Relaxed point defects in CdGa2S4 (I-4)

Each is one defect in a periodic cell, named by the atoms that it adds and removes. Nearby atoms may have rearranged, and its site needn't be the most stable one. Unless it was free, the lattice is the bulk crystal's, which may come from another functional.

Zn in place of one Ga atom (Cd8Ga15S32Zn, charge -1), relaxed in r2SCAN+rVV10:
56
Lattice="-11.1165 0 0 0 -11.1165 0 -5.5583 -5.5583 10.138" pbc="T T T"
Cd -11.12 -11.113 0.038
Ga -8.352 -8.334 0
Ga -2.778 -8.327 0.002
Ga -8.343 -2.789 0.002
Ga -2.772 -2.782 -0.001
S -9.616 -9.601 1.403
S -4.068 -9.61 1.383
S -7.051 -7.049 1.369
S -1.507 -7.037 1.379
S -9.605 -4.083 1.384
S -4.064 -4.07 1.374
S -7.048 -1.51 1.379
S -1.496 -1.521 1.396
Ga -5.565 -8.33 2.534
Ga -5.555 -2.788 2.533
Ga -11.152 -8.34 2.556
Ga -11.082 -2.78 2.556
S -9.828 -12.398 3.639
S -12.413 -9.831 3.645
S -4.28 -12.402 3.677
S -6.844 -9.825 3.683
S -9.842 -6.834 3.682
S -4.284 -6.834 3.684
S -12.396 -4.28 3.688
S -6.84 -4.276 3.688
Cd -8.367 -13.854 5.028
Cd -2.756 -8.369 5.029
Cd -13.865 -13.866 5.095
Zn -11.126 -11.123 5.072
Ga -5.561 -11.116 5.064
Cd -8.377 -8.361 5.1
Ga -11.118 -5.56 5.075
Ga -5.561 -5.558 5.071
S -4.28 -9.839 6.449
S -4.276 -4.28 6.45
S -12.405 -12.418 6.5
S -6.834 -12.396 6.454
S -9.832 -9.824 6.491
S -12.403 -6.844 6.46
S -6.838 -6.838 6.457
S -9.827 -4.275 6.453
Ga -13.899 -11.154 7.58
Ga -8.34 -11.083 7.578
Ga -13.903 -5.564 7.601
Ga -8.333 -5.554 7.602
S -9.6 -12.612 8.741
S -12.642 -9.615 8.733
S -12.629 -15.181 8.756
S -7.053 -15.178 8.762
S -15.202 -12.625 8.758
S -7.041 -9.604 8.753
S -15.187 -7.05 8.767
S -9.612 -7.047 8.759
Cd -11.121 -16.671 10.133
Cd -11.121 -11.112 10.086
Cd -5.563 -11.111 10.132

Zn in place of one Ga atom (Cd8Ga15S32Zn, charge +1), loosely relaxed in r2SCAN+rVV10:
56
Lattice="-11.1165 0 0 0 -11.1165 0 -5.5583 -5.5583 10.138" pbc="T T T"
Cd -11.126 -11.111 0.057
Ga -2.781 -8.384 0.088
Ga -8.346 -2.734 0.108
Cd -5.56 -5.556 0.189
S -1.471 -6.949 1.262
S -9.643 -4.19 1.279
S -4.073 -9.695 1.438
S -9.61 -9.553 1.359
S -1.502 -1.577 1.351
S -7.037 -1.417 1.442
S -7.083 -7.108 1.468
S -4.03 -4.013 1.475
Ga -11.148 -8.256 2.435
Ga -11.084 -2.874 2.431
Ga -5.561 -8.411 2.562
Ga -5.559 -2.711 2.565
S -9.73 -12.499 3.425
S -12.517 -9.728 3.438
S -9.901 -6.805 3.701
S -4.307 -6.849 3.679
S -12.343 -4.302 3.712
S -6.816 -4.27 3.684
S -4.277 -12.338 3.788
S -6.851 -9.897 3.786
Zn -11.154 -11.146 4.434
Cd -8.16 -8.079 4.835
Cd -2.988 -3.051 4.837
Cd -13.865 -8.327 5.016
Cd -8.376 -2.781 5.007
Ga -5.563 -5.566 5.088
Ga -11.119 -5.557 5.166
Ga -5.566 -11.12 5.254
S -6.93 -12.44 6.528
S -4.187 -9.802 6.52
S -12.408 -6.864 6.491
S -6.813 -6.842 6.511
S -9.817 -4.258 6.484
S -4.309 -4.298 6.517
S -11.827 -11.878 6.593
S -10.377 -10.332 6.588
Ga -8.345 -5.553 7.639
Ga -8.533 -11.295 7.693
Ga -13.695 -10.929 7.694
Ga -13.895 -5.584 7.65
S -14.978 -12.573 8.601
S -7.244 -9.655 8.6
S -12.587 -15.148 8.692
S -9.658 -7.093 8.694
S -7.071 -15.188 8.8
S -15.18 -7.051 8.817
S -9.745 -12.743 8.926
S -12.496 -9.478 8.932
Cd -5.558 -11.12 9.836
Ga -13.854 -13.885 10.105
Ga -8.383 -8.356 10.102
Cd -11.117 -5.557 10.081

Zn in place of one Ga atom (Cd8Ga15S32Zn, atomic moments summing to 0.7 μB), relaxed in r2SCAN+rVV10:
56
Lattice="-11.1165 0 0 0 -11.1165 0 -5.5583 -5.5583 10.138" pbc="T T T"
Cd -11.117 -11.111 0.014
Ga -8.35 -8.338 0.006
Ga -2.775 -2.784 0.022
S -9.623 -9.611 1.401
S -4.065 -9.622 1.379
S -7.059 -7.052 1.377
S -1.51 -7.035 1.368
S -9.596 -4.07 1.383
S -4.069 -4.07 1.394
S -7.065 -1.51 1.381
S -1.489 -1.502 1.403
Ga -11.148 -8.331 2.542
Ga -5.565 -8.336 2.528
Ga -11.087 -2.777 2.555
Ga -5.563 -2.788 2.55
S -9.809 -12.408 3.686
S -4.285 -12.394 3.675
S -12.423 -9.809 3.657
S -6.845 -9.841 3.673
S -9.844 -6.821 3.667
S -4.291 -6.831 3.674
S -12.392 -4.276 3.682
S -6.849 -4.286 3.69
Cd -2.786 -8.345 5.04
Cd -13.886 -13.879 5.078
Cd -8.343 -13.894 5.076
Zn -11.154 -11.088 5.068
Ga -5.56 -11.115 5.071
Cd -8.335 -8.314 5.053
Ga -11.12 -5.56 5.072
Ga -5.563 -5.559 5.075
S -9.783 -9.826 6.437
S -4.28 -4.276 6.449
S -12.403 -12.424 6.467
S -6.83 -12.393 6.468
S -4.282 -9.835 6.454
S -12.397 -6.85 6.454
S -6.83 -6.844 6.467
S -9.844 -4.283 6.471
Ga -13.895 -11.148 7.572
Ga -8.325 -11.093 7.612
Ga -13.901 -5.565 7.592
Ga -8.342 -5.566 7.606
S -9.613 -12.61 8.741
S -12.619 -9.621 8.725
S -15.186 -7.056 8.749
S -12.629 -15.185 8.755
S -7.063 -15.184 8.755
S -15.188 -12.621 8.759
S -7.041 -9.596 8.767
S -9.626 -7.076 8.759
Ga -8.342 -13.889 10.135
Cd -16.671 -11.109 10.136
Cd -11.123 -11.117 10.111
Ga -13.904 -8.346 10.12
Cd -11.128 -5.556 10.134
